Relaxed crystal structures

Cd(C5H3O2N2)(N3) (P21/c), relaxed in r2SCAN+D4:
{"group": "P2_1/c", "cell": {"a": 11.669, "b": 9.992, "c": 6.527, "beta": 99.5}, "sites": [["Cd", "4e", 0.0808, 0.1357, 0.1514], ["C", "4e", 0.11, 0.6686, 0.7524], ["C", "4e", 0.2329, 0.6238, 0.7514], ["C", "4e", 0.327, 0.7094, 0.8089], ["C", "4e", 0.3573, 0.0422, 0.1898], ["C", "4e", 0.4505, 0.5438, 0.7502], ["O", "4e", 0.0284, 0.5866, 0.6898], ["O", "4e", 0.0969, 0.715, 0.3142], ["N", "4e", 0.1553, 0.1926, 0.4935], ["N", "4e", 0.21, 0.11, 0.6027], ["N", "4e", 0.2489, 0.001, 0.19], ["N", "4e", 0.263, 0.0304, 0.7039], ["N", "4e", 0.4359, 0.6698, 0.8086], ["H", "4e", 0.312, 0.6882, 0.3514], ["H", "4e", 0.3704, 0.144, 0.1411], ["H", "4e", 0.461, 0.0105, 0.7487]]}

BiCdO2Br (I4mm), relaxed in r2SCAN+D4:
{"group": "I4mm", "cell": {"a": 3.89, "c": 12.484}, "sites": [["Bi", "2a", 0, 0, 0], ["Cd", "2a", 0, 0, 0.3223], ["O", "4b", 0, 0.5, 0.4153], ["Br", "2a", 0, 0, 0.685]]}

Cd4O3(OH)2 (P-3m1), relaxed in r2SCAN+D4:
{"group": "P-3m1", "cell": {"a": 3.374, "c": 12.729}, "sites": [["Cd", "2c", 0, 0, 0.3139], ["Cd", "2d", "1/3", "2/3", 0.1045], ["O", "1a", 0, 0, 0], ["O", "2d", "1/3", "2/3", 0.4059], ["O", "2d", "1/3", "2/3", 0.7908], ["H", "2d", "1/3", "2/3", 0.4817]]}

CdS2O3·2H2O (P21/c), relaxed in r2SCAN+D4:
{"group": "P2_1/c", "cell": {"a": 5.614, "b": 7.103, "c": 14.058, "beta": 101.35}, "sites": [["Cd", "4e", 0.1289, 0.1705, 0.1809], ["H", "4e", 0.2491, 0.1645, 0.9829], ["H", "4e", 0.2199, 0.6282, 0.4946], ["H", "4e", 0.3284, 0.1406, 0.5347], ["H", "4e", 0.38, 0.6394, 0.417], ["S", "4e", -0.0058, 0.5282, 0.1678], ["S", "4e", 0.3042, 0.6802, 0.1601], ["O", "4e", 0.2144, 0.6336, 0.6219], ["O", "4e", 0.2252, 0.5898, 0.4282], ["O", "4e", 0.3008, 0.2261, 0.0453], ["O", "4e", 0.4242, 0.5833, 0.0917], ["O", "4e", 0.4524, 0.6977, 0.2581]]}

Cd2O(OH)2 (P-3m1), relaxed in r2SCAN+D4:
{"group": "P-3m1", "cell": {"a": 3.41, "c": 7.614}, "sites": [["Cd", "2d", "1/3", "2/3", 0.1736], ["O", "1a", 0, 0, 0], ["O", "2d", "1/3", "2/3", 0.6748], ["H", "2d", "1/3", "2/3", 0.5484]]}

Cd3O(OH)4 (P-3m1), relaxed in r2SCAN+D4:
{"group": "P-3m1", "cell": {"a": 3.443, "c": 12.269}, "sites": [["Cd", "1a", 0, 0, 0], ["Cd", "2d", "1/3", "2/3", 0.3933], ["O", "1b", 0, 0, 0.5], ["O", "2d", "1/3", "2/3", 0.0923], ["O", "2d", "1/3", "2/3", 0.6998], ["H", "2d", "1/3", "2/3", 0.1707], ["H", "2d", "1/3", "2/3", 0.7784]]}

Cd3(TeO3)2Cl2 (C2/m), relaxed in r2SCAN+D4:
{"group": "C2/m", "cell": {"a": 10.181, "b": 6.936, "c": 7.657, "beta": 116.59}, "sites": [["Cd", "2a", 0, 0, 0], ["Cd", "4i", 0.4671, 0, 0.2166], ["Te", "4i", 0.1523, 0, 0.7158], ["Cl", "4i", 0.2995, 0, 0.3957], ["O", "4i", 0.3521, 0, 0.8793], ["O", "8j", 0.0822, 0.1862, 0.832]]}

Cd(OH)Cl (P-3m1), relaxed in r2SCAN+D4:
{"group": "P-3m1", "cell": {"a": 3.656, "c": 10.569}, "sites": [["Cd", "2c", 0, 0, 0.2898], ["O", "2d", "1/3", "2/3", 0.3885], ["H", "2d", "1/3", "2/3", 0.4798], ["Cl", "2d", "1/3", "2/3", 0.854]]}

Cd(H2PO2)2 (C2/c), relaxed in r2SCAN+D4:
{"group": "C2/c", "cell": {"a": 15.144, "b": 5.479, "c": 6.428, "beta": 103.15}, "sites": [["Cd", "4e", 0, 0.1736, 0.25], ["H", "8f", 0.1706, 0.2145, 0.9391], ["H", "8f", 0.2206, 0.3029, 0.6491], ["P", "8f", 0.1422, 0.3114, 0.7319], ["O", "8f", 0.0725, 0.1333, 0.6071], ["O", "8f", 0.1145, 0.4263, 0.2433]]}
